Relaxed structures from a DFT study of SiH2SiH2 adsorbed on Si-terminated tetragonal MoSi2(112)

They can include metastable forms and reference structures, such as a clean host or a free molecule. Learned potentials proposed many of the starting structures, and made any amorphous part.

A slab (H4Mo24Si62), relaxed in rev-vdW-DF2 with the first 48 atoms held:
90
Lattice="12.8556 0 0 -3.222 9.6417 0 0 0 25" pbc="T T F"
Si 3.178 3.18 6
Si 9.606 3.18 6
Si -0.039 6.394 6
Si 6.389 6.394 6
Si 3.172 9.608 6
Si 9.6 9.608 6
Si 5.609 2.397 6.673
Si 12.036 2.397 6.673
Si 2.392 5.611 6.673
Si 8.82 5.611 6.673
Si -0.825 8.825 6.673
Si 5.603 8.825 6.673
Mo 1.581 1.583 7.321
Mo 8.009 1.583 7.321
Mo 4.793 4.797 7.321
Mo 11.22 4.797 7.321
Mo 1.576 8.011 7.321
Mo 8.004 8.011 7.321
Si 3.982 0.769 7.968
Si 10.41 0.769 7.968
Si 0.765 3.983 7.968
Si 7.193 3.983 7.968
Si 3.977 7.197 7.968
Si 10.404 7.197 7.968
Si 3.196 3.199 8.641
Si 9.624 3.199 8.641
Si -0.02 6.413 8.641
Si 6.407 6.413 8.641
Si 3.191 9.627 8.641
Si 9.619 9.627 8.641
Mo 5.597 2.385 9.289
Mo 12.024 2.385 9.289
Mo 2.38 5.599 9.289
Mo 8.808 5.599 9.289
Mo -0.836 8.813 9.289
Mo 5.591 8.813 9.289
Si 1.57 1.571 9.937
Si 7.997 1.571 9.937
Si 4.781 4.785 9.937
Si 11.209 4.785 9.937
Si 1.564 7.999 9.937
Si 7.992 7.999 9.937
Si 4 0.787 10.609
Si 10.428 0.787 10.609
Si 0.784 4.001 10.609
Si 7.212 4.001 10.609
Si 3.995 7.215 10.609
Si 10.423 7.215 10.609
Mo -0.031 6.401 11.228
Mo 3.188 3.201 11.274
Mo 9.618 3.191 11.26
Mo 6.407 6.403 11.258
Mo 3.189 9.624 11.256
Mo 9.619 9.616 11.269
Si 5.614 2.402 11.846
Si 12.038 2.396 11.845
Si 5.609 8.83 11.846
Si 2.393 5.616 11.864
Si 8.812 5.628 11.851
Si -0.818 8.827 11.869
Si 8.012 1.574 12.73
Si 4.791 4.806 12.75
Si 11.217 4.767 12.698
Si 8.012 8.002 12.749
Si 1.612 1.563 12.753
Si 1.568 7.994 12.753
Mo 4.002 7.229 13.141
Mo 4.028 0.799 13.159
Mo 10.452 0.803 13.167
Mo 0.794 4.02 13.162
Mo 7.231 4.023 13.173
Mo -2.395 7.226 13.175
Si -0.035 6.328 13.775
Si 9.638 3.129 13.866
Si 3.188 3.2 13.876
Si 6.413 6.377 13.86
Si -3.19 9.553 13.877
Si 3.202 9.588 13.862
Si -0.579 2.28 14.305
Si 5.704 2.372 14.305
Si 9.072 5.493 14.312
Si 5.707 8.785 14.308
Si 2.46 5.643 14.47
Si -0.426 8.615 14.501
Si 1.942 6.318 16.695
Si 0.248 8.025 16.717
H 3.175 6.84 17.371
H 1.431 5.159 17.502
H -0.925 7.47 17.47
H 0.758 9.213 17.478

A slab (H4Mo24Si62), relaxed in rev-vdW-DF2 with the first 48 atoms held:
90
Lattice="12.8556 0 0 -3.222 9.6417 0 0 0 25" pbc="T T F"
Si 3.178 3.18 6
Si 9.606 3.18 6
Si -0.039 6.394 6
Si 6.389 6.394 6
Si 3.172 9.608 6
Si 9.6 9.608 6
Si 5.609 2.397 6.673
Si 12.036 2.397 6.673
Si 2.392 5.611 6.673
Si 8.82 5.611 6.673
Si -0.825 8.825 6.673
Si 5.603 8.825 6.673
Mo 1.581 1.583 7.321
Mo 8.009 1.583 7.321
Mo 4.793 4.797 7.321
Mo 11.22 4.797 7.321
Mo 1.576 8.011 7.321
Mo 8.004 8.011 7.321
Si 3.982 0.769 7.968
Si 10.41 0.769 7.968
Si 0.765 3.983 7.968
Si 7.193 3.983 7.968
Si 3.977 7.197 7.968
Si 10.404 7.197 7.968
Si 3.196 3.199 8.641
Si 9.624 3.199 8.641
Si -0.02 6.413 8.641
Si 6.407 6.413 8.641
Si 3.191 9.627 8.641
Si 9.619 9.627 8.641
Mo 5.597 2.385 9.289
Mo 12.024 2.385 9.289
Mo 2.38 5.599 9.289
Mo 8.808 5.599 9.289
Mo -0.836 8.813 9.289
Mo 5.591 8.813 9.289
Si 1.57 1.571 9.937
Si 7.997 1.571 9.937
Si 4.781 4.785 9.937
Si 11.209 4.785 9.937
Si 1.564 7.999 9.937
Si 7.992 7.999 9.937
Si 4 0.787 10.609
Si 10.428 0.787 10.609
Si 0.784 4.001 10.609
Si 7.212 4.001 10.609
Si 3.995 7.215 10.609
Si 10.423 7.215 10.609
Mo 3.196 3.184 11.255
Mo 9.623 3.175 11.273
Mo -0.032 6.407 11.263
Mo 6.406 6.409 11.278
Mo 3.178 9.615 11.257
Mo 9.601 9.619 11.278
Si 2.399 5.617 11.843
Si -0.825 8.831 11.849
Si 5.573 8.857 11.806
Si 5.608 2.399 11.851
Si 12.04 2.397 11.88
Si 8.828 5.605 11.855
Si 1.596 1.585 12.732
Si 8.006 1.558 12.731
Si 4.793 4.767 12.722
Si 11.255 4.779 12.728
Si 1.58 7.992 12.73
Si 8.046 7.985 12.69
Mo 0.824 4.02 13.146
Mo 4.021 0.807 13.171
Mo 10.432 0.806 13.231
Mo 7.25 4.008 13.17
Mo -2.406 7.239 13.182
Mo 4.011 7.228 13.17
Si 9.671 3.147 13.844
Si 3.227 3.151 13.863
Si 0.005 6.343 13.872
Si 6.432 6.266 13.877
Si 3.21 9.564 13.862
Si 9.627 9.591 13.864
Si 5.95 8.538 14.184
Si 5.845 2.279 14.333
Si 2.572 5.525 14.306
Si 9.101 5.475 14.34
Si -0.587 8.716 14.321
Si -0.45 2.29 14.48
Si 9.852 0.696 15.861
H 8.536 1.301 16.26
H 6.567 8.955 16.524
Si 11.731 1.874 16.693
H -0.172 1.02 17.473
H 11.336 3.053 17.532

A slab (H4Mo24Si62), relaxed in rev-vdW-DF2 with the first 48 atoms held:
90
Lattice="12.8556 0 0 -3.222 9.6417 0 0 0 25" pbc="T T F"
Si 3.178 3.18 6
Si 9.606 3.18 6
Si -0.039 6.394 6
Si 6.389 6.394 6
Si 3.172 9.608 6
Si 9.6 9.608 6
Si 5.609 2.397 6.673
Si 12.036 2.397 6.673
Si 2.392 5.611 6.673
Si 8.82 5.611 6.673
Si -0.825 8.825 6.673
Si 5.603 8.825 6.673
Mo 1.581 1.583 7.321
Mo 8.009 1.583 7.321
Mo 4.793 4.797 7.321
Mo 11.22 4.797 7.321
Mo 1.576 8.011 7.321
Mo 8.004 8.011 7.321
Si 3.982 0.769 7.968
Si 10.41 0.769 7.968
Si 0.765 3.983 7.968
Si 7.193 3.983 7.968
Si 3.977 7.197 7.968
Si 10.404 7.197 7.968
Si 3.196 3.199 8.641
Si 9.624 3.199 8.641
Si -0.02 6.413 8.641
Si 6.407 6.413 8.641
Si 3.191 9.627 8.641
Si 9.619 9.627 8.641
Mo 5.597 2.385 9.289
Mo 12.024 2.385 9.289
Mo 2.38 5.599 9.289
Mo 8.808 5.599 9.289
Mo -0.836 8.813 9.289
Mo 5.591 8.813 9.289
Si 1.57 1.571 9.937
Si 7.997 1.571 9.937
Si 4.781 4.785 9.937
Si 11.209 4.785 9.937
Si 1.564 7.999 9.937
Si 7.992 7.999 9.937
Si 4 0.787 10.609
Si 10.428 0.787 10.609
Si 0.784 4.001 10.609
Si 7.212 4.001 10.609
Si 3.995 7.215 10.609
Si 10.423 7.215 10.609
Mo 3.196 3.183 11.252
Mo 9.625 3.174 11.316
Mo -0.032 6.407 11.263
Mo 6.398 6.414 11.255
Mo 3.181 9.622 11.268
Mo 9.61 9.619 11.263
Si 5.604 2.401 11.85
Si 2.397 5.62 11.841
Si 8.843 5.606 11.85
Si 12.03 2.406 11.911
Si -0.825 8.827 11.851
Si 5.59 8.833 11.867
Si 1.606 1.574 12.697
Si 8.012 1.592 12.696
Si 4.783 4.78 12.715
Si 1.586 8 12.728
Si 7.984 8.022 12.691
Si 11.25 4.781 12.789
Mo 0.841 4.022 13.14
Mo 4.027 0.808 13.176
Mo 10.435 0.774 13.213
Mo 7.213 4.042 13.154
Mo -2.415 7.243 13.172
Mo 4.007 7.228 13.157
Si 6.355 6.4 13.828
Si 9.616 9.556 13.85
Si 3.222 3.163 13.855
Si 9.572 3.34 13.912
Si 0.009 6.346 13.864
Si 3.252 9.598 13.86
Si 5.752 2.37 14.335
Si 2.564 5.548 14.308
Si 8.731 5.824 14.332
Si -0.597 8.712 14.326
Si -0.31 2.203 14.464
Si 5.751 8.738 14.499
Si 9.808 1.631 15.516
H 5.704 8.594 16.002
H 8.463 1.531 16.194
Si 11.761 2.08 16.684
H 12.316 0.875 17.381
H -0.994 3.278 17.574

A slab (H4Mo24Si62), relaxed in rev-vdW-DF2 with the first 48 atoms held:
90
Lattice="12.8556 0 0 -3.222 9.6417 0 0 0 25" pbc="T T F"
Si 3.178 3.18 6
Si 9.606 3.18 6
Si -0.039 6.394 6
Si 6.389 6.394 6
Si 3.172 9.608 6
Si 9.6 9.608 6
Si 5.609 2.397 6.673
Si 12.036 2.397 6.673
Si 2.392 5.611 6.673
Si 8.82 5.611 6.673
Si -0.825 8.825 6.673
Si 5.603 8.825 6.673
Mo 1.581 1.583 7.321
Mo 8.009 1.583 7.321
Mo 4.793 4.797 7.321
Mo 11.22 4.797 7.321
Mo 1.576 8.011 7.321
Mo 8.004 8.011 7.321
Si 3.982 0.769 7.968
Si 10.41 0.769 7.968
Si 0.765 3.983 7.968
Si 7.193 3.983 7.968
Si 3.977 7.197 7.968
Si 10.404 7.197 7.968
Si 3.196 3.199 8.641
Si 9.624 3.199 8.641
Si -0.02 6.413 8.641
Si 6.407 6.413 8.641
Si 3.191 9.627 8.641
Si 9.619 9.627 8.641
Mo 5.597 2.385 9.289
Mo 12.024 2.385 9.289
Mo 2.38 5.599 9.289
Mo 8.808 5.599 9.289
Mo -0.836 8.813 9.289
Mo 5.591 8.813 9.289
Si 1.57 1.571 9.937
Si 7.997 1.571 9.937
Si 4.781 4.785 9.937
Si 11.209 4.785 9.937
Si 1.564 7.999 9.937
Si 7.992 7.999 9.937
Si 4 0.787 10.609
Si 10.428 0.787 10.609
Si 0.784 4.001 10.609
Si 7.212 4.001 10.609
Si 3.995 7.215 10.609
Si 10.423 7.215 10.609
Mo 9.611 9.611 11.245
Mo 3.187 3.187 11.267
Mo 9.616 3.194 11.257
Mo -0.028 6.409 11.29
Mo 6.401 6.4 11.273
Mo 3.184 9.613 11.258
Si 5.609 2.404 11.849
Si 12.04 2.398 11.855
Si 2.391 5.606 11.855
Si 8.821 5.612 11.871
Si -0.84 8.844 11.862
Si 5.603 8.827 11.851
Si 1.626 8.011 12.643
Si 1.605 1.574 12.735
Si 8.011 1.554 12.727
Si 4.808 4.774 12.727
Si 11.206 4.786 12.735
Si 8.008 7.983 12.732
Mo 4.039 0.809 13.173
Mo 10.452 0.802 13.164
Mo 0.802 4.019 13.179
Mo 7.231 4.009 13.17
Mo 4.016 7.234 13.176
Mo -2.421 7.257 13.223
Si 9.627 3.124 13.828
Si 9.63 9.63 13.786
Si 3.22 3.126 13.874
Si -0.025 6.312 13.886
Si 6.443 6.343 13.881
Si 3.217 9.565 13.864
Si 5.851 2.284 14.317
Si 2.661 5.472 14.323
Si 5.846 8.705 14.334
Si -0.641 2.329 14.355
Si -0.406 8.607 14.364
Si 9.057 5.403 14.475
Si -2.542 7.792 15.723
H -1.079 8.464 16.056
H 9.469 8.879 16.349
H 11.154 4.897 16.723
Si 9.883 5.694 16.672
H 9.112 5.508 17.944

A slab (H4Mo24Si62), relaxed in rev-vdW-DF2 with the first 48 atoms held:
90
Lattice="12.8556 0 0 -3.222 9.6417 0 0 0 25" pbc="T T F"
Si 3.178 3.18 6
Si 9.606 3.18 6
Si -0.039 6.394 6
Si 6.389 6.394 6
Si 3.172 9.608 6
Si 9.6 9.608 6
Si 5.609 2.397 6.673
Si 12.036 2.397 6.673
Si 2.392 5.611 6.673
Si 8.82 5.611 6.673
Si -0.825 8.825 6.673
Si 5.603 8.825 6.673
Mo 1.581 1.583 7.321
Mo 8.009 1.583 7.321
Mo 4.793 4.797 7.321
Mo 11.22 4.797 7.321
Mo 1.576 8.011 7.321
Mo 8.004 8.011 7.321
Si 3.982 0.769 7.968
Si 10.41 0.769 7.968
Si 0.765 3.983 7.968
Si 7.193 3.983 7.968
Si 3.977 7.197 7.968
Si 10.404 7.197 7.968
Si 3.196 3.199 8.641
Si 9.624 3.199 8.641
Si -0.02 6.413 8.641
Si 6.407 6.413 8.641
Si 3.191 9.627 8.641
Si 9.619 9.627 8.641
Mo 5.597 2.385 9.289
Mo 12.024 2.385 9.289
Mo 2.38 5.599 9.289
Mo 8.808 5.599 9.289
Mo -0.836 8.813 9.289
Mo 5.591 8.813 9.289
Si 1.57 1.571 9.937
Si 7.997 1.571 9.937
Si 4.781 4.785 9.937
Si 11.209 4.785 9.937
Si 1.564 7.999 9.937
Si 7.992 7.999 9.937
Si 4 0.787 10.609
Si 10.428 0.787 10.609
Si 0.784 4.001 10.609
Si 7.212 4.001 10.609
Si 3.995 7.215 10.609
Si 10.423 7.215 10.609
Mo 3.199 9.616 11.247
Mo 3.189 3.202 11.262
Mo 9.622 3.19 11.259
Mo -0.027 6.408 11.269
Mo 6.4 6.406 11.261
Mo 9.609 9.616 11.261
Si 12.037 2.402 11.847
Si 2.391 5.617 11.848
Si 5.597 8.834 11.845
Si 5.623 2.394 11.88
Si 8.819 5.613 11.853
Si -0.83 8.831 11.864
Si 8.012 1.588 12.746
Si 4.811 4.787 12.711
Si 11.226 4.785 12.73
Si 8.011 7.998 12.729
Si 1.596 1.563 12.753
Si 1.571 8.014 12.75
Mo 4.015 0.792 13.095
Mo 10.45 0.804 13.169
Mo 0.808 4.027 13.178
Mo 7.226 4.009 13.174
Mo -2.415 7.234 13.181
Mo 4.013 7.229 13.171
Si 3.236 3.128 13.849
Si 3.185 9.614 13.821
Si 9.637 3.153 13.859
Si -0.015 6.382 13.857
Si 6.423 6.351 13.863
Si -3.201 9.575 13.858
Si -0.632 2.317 14.317
Si 2.567 5.54 14.316
Si 8.986 5.537 14.319
Si 5.801 8.727 14.309
Si -0.578 8.717 14.444
Si 5.686 2.34 14.515
Si 3.061 0.162 16.523
H 1.921 1.138 16.61
Si 5.068 1.467 16.645
H 6.183 0.57 17.105
H 4.833 2.487 17.726
H -0.226 8.91 17.732
